Relaxed crystal structures

PaScTc2 (Fm-3m), relaxed in r2SCAN+rVV10:
{"group": "Fm-3m", "cell": {"a": 6.625}, "sites": [["Pa", "4a", 0, 0, 0], ["Sc", "4b", 0.5, 0.5, 0.5], ["Tc", "8c", 0.25, 0.25, 0.25]]}

PaScRu2 (Fm-3m), relaxed in r2SCAN+rVV10:
{"group": "Fm-3m", "cell": {"a": 6.623}, "sites": [["Pa", "4a", 0, 0, 0], ["Sc", "4b", 0.5, 0.5, 0.5], ["Ru", "8c", 0.25, 0.25, 0.25]]}

Sc2OsRh (Fm-3m), relaxed in PBEsol:
{"group": "Fm-3m", "cell": {"a": 6.357}, "sites": [["Sc", "8c", 0.25, 0.25, 0.25], ["Os", "4a", 0, 0, 0], ["Rh", "4b", 0.5, 0.5, 0.5]]}

ScNbRu2 (Fm-3m), relaxed in r2SCAN+rVV10:
{"group": "Fm-3m", "cell": {"a": 6.32}, "sites": [["Sc", "4a", 0, 0, 0], ["Nb", "4b", 0.5, 0.5, 0.5], ["Ru", "8c", 0.25, 0.25, 0.25]]}

ScTaRu2 (Fm-3m), relaxed in r2SCAN+rVV10:
{"group": "Fm-3m", "cell": {"a": 6.311}, "sites": [["Sc", "4a", 0, 0, 0], ["Ta", "4b", 0.5, 0.5, 0.5], ["Ru", "8c", 0.25, 0.25, 0.25]]}

TiNbRu2 (Fm-3m), relaxed in r2SCAN+rVV10:
{"group": "Fm-3m", "cell": {"a": 6.213}, "sites": [["Ti", "4a", 0, 0, 0], ["Nb", "4b", 0.5, 0.5, 0.5], ["Ru", "8c", 0.25, 0.25, 0.25]]}
